Relaxed surfaces of AgNb3Se6 (Cmc21)

Miller indices refer to the conventional cell with roughly a = 10.5 Å, b = 6.1 Å, c = 14.8 Å. A slab's termination, or an adsorbate's site, needn't be the most stable one. Unless it was free, the lattice is the bulk crystal's, which may come from another functional.

A (001) slab (4 Ag, 12 Nb and 24 Se atoms), relaxed in r2SCAN with the first 20 atoms held:
40
Lattice="6.0889 0 0 0 10.5481 0 0 0 27.1301" pbc="T T F"
Nb 2.021 0 10.639
Nb 5.065 5.274 10.639
Nb 5.096 1.809 10.703
Nb 2.051 3.465 10.703
Nb 2.051 7.083 10.703
Nb 5.096 8.739 10.703
Se 4.062 0 12.284
Se 1.034 1.731 12.343
Se 4.078 3.543 12.343
Se 1.018 5.274 12.284
Se 4.078 7.005 12.343
Se 1.034 8.817 12.343
Ag 3.991 0 14.787
Ag 0.946 5.274 14.787
Se 5.105 1.818 16.412
Se 2.06 3.456 16.412
Se 2.06 7.092 16.412
Se 5.105 8.73 16.412
Se 1.932 0 16.468
Se 4.976 5.274 16.468
Ag 2.078 0 7.525
Ag 5.122 5.274 7.525
Se 0.972 1.841 9.007
Se 4.016 3.433 9.007
Se 4.016 7.115 9.007
Se 0.972 8.707 9.007
Se 4.18 0 9.058
Se 1.136 5.274 9.058
Nb 4.054 0 18.052
Nb 1.001 1.771 18.114
Nb 4.045 3.503 18.114
Nb 1.009 5.274 18.052
Nb 4.045 7.045 18.114
Nb 1.001 8.777 18.114
Se 2.027 0 19.732
Se 5.053 1.739 19.734
Se 2.009 3.535 19.734
Se 5.071 5.274 19.732
Se 2.009 7.013 19.734
Se 5.053 8.809 19.734
